Relaxed structures: Cmce BaB2Se6(001) on P42/mnm CoF2(100)

2 cells of BaB2Se6(001) on 6 of CoF2(100), with [010] along [01-2]; the film is strained by +2.8% and −1.1% in the plane and +0.0% along its normal. The learned potential PET-MAD placed the film on the substrate, for up to three pairs of terminations. DFT then relaxed up to 6 Å on each side of the interface, with the rest of the substrate held and the rest of the film rigid, and the same atoms of each slab alone.

The interface (16 B, 8 Ba, 48 Co, 96 F and 48 Se atoms), relaxed in r2SCAN+rVV10:
216
Lattice="6.3578 4.6316 0 -6.3578 9.2633 0 0 0 51.2" pbc="T T F"
F -0.003 1.695 6.622
F -3.182 6.327 6.622
F -0.003 6.327 6.622
F 3.176 6.327 6.622
F -3.182 10.959 6.622
F -0.003 10.959 6.622
Co 1.587 2.273 7.577
Co -1.592 6.904 7.577
Co 1.587 6.904 7.577
Co 4.766 6.904 7.577
Co -1.592 11.536 7.577
Co 1.587 11.536 7.577
F 0 3.332 8.454
F 3.179 3.332 8.454
F -3.179 7.963 8.454
F 0 7.963 8.454
F 3.179 7.963 8.454
F 0 12.595 8.454
F -1.59 5.594 9.074
F 1.589 5.594 9.074
F 4.768 5.594 9.074
F -4.769 10.225 9.074
F -1.59 10.225 9.074
F 1.589 10.225 9.074
Co -0.001 0.003 9.954
Co -3.18 4.634 9.954
Co -0.001 4.634 9.954
Co 3.178 4.634 9.954
Co -3.18 9.266 9.954
Co -0.001 9.266 9.954
F -1.591 3.704 10.853
F 1.588 3.704 10.853
F 4.767 3.704 10.853
F -4.77 8.336 10.853
F -1.591 8.336 10.853
F 1.588 8.336 10.853
F 0 1.393 11.39
F -3.179 6.025 11.39
F 0 6.025 11.39
F 3.179 6.025 11.39
F -3.179 10.656 11.39
F 0 10.656 11.39
Co -1.589 2.316 12.295
Co 1.589 2.316 12.295
Co -4.768 6.947 12.295
Co -1.589 6.948 12.295
Co 1.589 6.947 12.295
Co -1.589 11.579 12.295
F 0 3.226 13.206
F 3.179 3.226 13.206
F -3.179 7.858 13.206
F 0 7.858 13.206
F 3.179 7.858 13.206
F 0 12.489 13.206
F -1.589 5.542 13.701
F 1.589 5.542 13.701
F 4.768 5.542 13.701
F -4.768 10.174 13.701
F -1.589 10.174 13.701
F 1.589 10.174 13.701
Co 0 0 14.611
Co -3.179 4.632 14.611
Co 0 4.632 14.611
Co 3.179 4.632 14.611
Co -3.179 9.263 14.611
Co 0 9.263 14.611
F -1.589 3.721 15.521
F 1.589 3.721 15.521
F 4.768 3.721 15.521
F -4.768 8.353 15.521
F -1.589 8.353 15.521
F 1.589 8.353 15.521
F 0 1.405 16.017
F -3.179 6.037 16.017
F 0 6.037 16.017
F 3.179 6.037 16.017
F -3.179 10.669 16.017
F 0 10.669 16.017
Co -1.589 2.316 16.927
Co 1.589 2.316 16.927
Co -4.768 6.947 16.927
Co -1.589 6.948 16.927
Co 1.589 6.947 16.927
Co -1.589 11.579 16.927
F 0 3.226 17.837
F 3.179 3.226 17.837
F -3.179 7.858 17.837
F 0 7.858 17.837
F 3.179 7.858 17.837
F 0 12.489 17.837
F -1.589 5.542 18.332
F 1.589 5.542 18.332
F 4.768 5.542 18.332
F -4.768 10.174 18.332
F -1.589 10.174 18.332
F 1.589 10.174 18.332
Co 0 0 19.243
Co -3.179 4.632 19.243
Co 0 4.632 19.243
Co 3.179 4.632 19.243
Co -3.179 9.263 19.243
Co 0 9.263 19.243
F -1.593 3.689 20.122
F 1.592 3.705 20.117
F 4.772 3.725 20.144
F -4.761 8.328 20.122
F -1.587 8.321 20.144
F 1.574 8.312 20.147
F 0.032 1.407 20.666
F -3.157 5.994 20.711
F 3.148 5.951 20.747
F -3.159 10.652 20.73
F -0.006 10.667 20.681
F -0.023 5.97 20.751
Co -1.576 2.317 21.569
Co 1.603 2.357 21.566
Co -4.756 6.939 21.576
Co 1.542 6.919 21.635
Co -1.6 6.956 21.63
Co -1.549 11.664 21.609
F 3.143 7.891 22.338
F 0.02 3.302 22.434
F -3.192 7.951 22.418
F 0.092 12.604 22.439
F 3.182 3.323 22.483
F -0.039 7.915 22.498
F 4.917 5.609 23.013
F -1.53 10.317 23.059
F 1.618 10.261 23.084
F 1.499 5.484 23.18
F -1.634 5.673 23.216
F -4.779 10.403 23.161
Co -3.15 9.407 23.786
Co 3.3 4.742 23.896
Co 3.14 9.134 23.9
Co -0.087 4.55 23.996
Co -6.269 9.255 24.036
Co -0.023 9.299 24.035
F -1.664 3.48 24.492
F 4.857 3.656 24.596
F 1.563 8.291 24.659
F -1.776 8.515 24.848
F -4.554 8.57 24.895
F 3.038 5.732 25.453
Se 0.41 10.759 26.08
Se -2.876 11.507 26.444
Se -0.375 1.048 26.51
Se 0.568 4.233 26.481
Se -2.671 4.651 26.82
Se 0.229 7.571 26.904
Ba -3.22 8.128 27.198
B -1.041 11.516 27.342
B 0.483 2.498 27.656
B 0.544 9.44 27.675
B -0.916 4.716 27.858
Ba 2.995 6.005 27.92
Se -0.379 13.241 28.229
Se 2.28 2.142 28.489
Se 2.289 9.711 28.682
Se -0.483 6.443 28.853
Se -0.936 10.15 28.923
Se -0.772 3.134 29.192
Se 2.143 5.381 31.414
Se -4.214 7.697 31.414
Se 5.261 4.748 31.88
Se -1.096 7.064 31.88
Se 2.611 8.617 31.882
Se -3.747 10.932 31.882
Ba -0.412 3.513 32.848
B 2.047 6.894 32.841
B -4.311 9.21 32.841
Ba -0.412 10.46 32.848
B 3.491 4.767 32.863
B -2.867 7.083 32.863
Se 2.932 3.037 33.814
Se -3.426 5.353 33.814
Se 0.272 6.921 33.815
Se -6.085 9.237 33.815
Se 3.388 6.278 34.296
Se -2.97 8.594 34.296
Se 0.203 3.955 36.549
Se 0.203 10.902 36.549
Se -0.244 0.721 37.031
Se -2.911 4.62 37.03
Se -0.244 7.668 37.031
Se -2.911 11.568 37.03
B 0.307 2.451 37.986
B -1.135 4.581 38.002
Ba 2.756 5.834 37.989
Ba -3.602 8.149 37.989
B 0.307 9.398 37.986
B -1.135 11.529 38.002
Se 2.079 2.439 38.969
Se -0.56 6.3 38.964
Se 2.079 9.386 38.969
Se -0.56 13.247 38.964
Se -1.046 3.068 39.429
Se -1.046 10.016 39.429
Se 2.337 5.494 41.651
Se -4.021 7.81 41.651
Se 5.397 4.581 42.234
Se -0.961 6.897 42.234
Se 2.549 8.709 42.262
Se -3.808 11.025 42.262
Ba -0.338 3.555 42.833
Ba -0.338 10.503 42.833
B 3.603 4.801 43.156
B 2.163 6.915 43.172
B -2.755 7.116 43.156
B -4.195 9.231 43.172
Se 2.857 3.183 44.163
Se -3.501 5.498 44.163
Se 0.41 6.716 44.171
Se -5.948 9.032 44.171
Se 3.596 6.34 44.525
Se -2.761 8.655 44.525

The strained slab of Cmce BaB2Se6(001) alone (16 B, 8 Ba and 48 Se atoms), relaxed in r2SCAN+rVV10:
72
Lattice="6.3578 4.6316 0 -6.3578 9.2633 0 0 0 32" pbc="T T F"
Se 0.384 3.963 6.928
Se 0.384 10.91 6.928
Se -0.332 0.787 7.277
Se -2.816 4.368 7.263
Se -0.333 7.734 7.277
Se -2.816 11.316 7.263
B 0.38 2.422 8.294
B -1.058 4.532 8.272
B 0.38 9.369 8.295
B -1.058 11.479 8.273
Ba 2.801 5.814 8.58
Ba -3.557 8.129 8.58
Se 2.181 2.221 9.209
Se -0.653 6.325 9.184
Se 2.18 9.168 9.209
Se -0.653 13.273 9.184
Se -0.92 3.089 9.787
Se -0.92 10.036 9.787
Se 2.102 5.323 11.991
Se -4.256 7.639 11.991
Se 5.22 4.69 12.457
Se -1.137 7.005 12.457
Se 2.57 8.558 12.459
Se -3.788 10.874 12.459
Ba -0.453 3.454 13.425
B 3.45 4.709 13.44
B 2.006 6.835 13.418
B -2.908 7.025 13.44
B -4.352 9.151 13.418
Ba -0.453 10.402 13.425
Se 2.89 2.979 14.39
Se -3.467 5.295 14.39
Se 0.231 6.862 14.392
Se -6.126 9.178 14.392
Se 3.347 6.22 14.872
Se -3.011 8.536 14.872
Se 0.162 3.897 17.126
Se 0.162 10.844 17.126
Se -0.285 0.662 17.608
Se -2.952 4.562 17.607
Se -0.285 7.61 17.608
Se -2.952 11.509 17.607
B 0.266 2.392 18.563
B -1.176 4.523 18.579
Ba 2.715 5.775 18.566
Ba -3.643 8.091 18.566
B 0.266 9.34 18.563
B -1.176 11.47 18.579
Se 2.038 2.381 19.545
Se -0.601 6.241 19.541
Se 2.038 9.328 19.545
Se -0.601 13.188 19.541
Se -1.087 3.01 20.006
Se -1.087 9.957 20.006
Se 2.296 5.436 22.228
Se -4.062 7.751 22.228
Se 5.356 4.522 22.811
Se -1.002 6.838 22.811
Se 2.508 8.65 22.839
Se -3.849 10.966 22.839
Ba -0.379 3.497 23.41
Ba -0.379 10.444 23.41
B 3.562 4.742 23.733
B 2.122 6.857 23.749
B -2.796 7.058 23.733
B -4.236 9.172 23.749
Se 2.816 3.124 24.74
Se -3.542 5.44 24.74
Se 0.369 6.657 24.748
Se -5.989 8.973 24.748
Se 3.555 6.281 25.102
Se -2.802 8.597 25.102
